Relaxed structures from a DFT study of gaseous In(OH)3; name: trihydroxoindium

They can include metastable forms and fragments. An ion may have rearranged or come apart. Learned potentials proposed many of the starting structures.

The neutral form of In(OH)3 (3 H, 1 In and 3 O atoms, singlet), relaxed in ωB97X-D3(BJ):
7
pbc="F F F"
In 0.002 0 -0.001
O -0.121 -1.42 1.361
H -0.469 -1.104 2.199
O 0.679 -0.418 -1.804
H 0.917 -1.344 -1.908
O -0.555 1.838 0.444
H -0.454 2.448 -0.292

The cation of In(OH)3 (3 H, 1 In and 3 O atoms, charge +1, doublet), relaxed in ωB97X-D3(BJ):
7
pbc="F F F"
In 0.151 0.269 -0.389
O -0.17 -0.83 1.622
H -0.919 -1.392 1.915
O 0.919 -1.299 -1.14
H 1.352 -1.223 -1.998
O -0.657 1.851 0.284
H -0.677 2.624 -0.293

The anion of In(OH)3 (3 H, 1 In and 3 O atoms, charge -1, doublet), relaxed in ωB97X-D3(BJ):
7
pbc="F F F"
In -0.866 -0.202 -0.276
O -0.162 -1.432 1.25
H -0.026 -0.86 2.012
O 0.551 -0.36 -1.794
H 1.163 -1.05 -1.516
O -0.644 1.736 0.455
H -0.016 2.168 -0.131
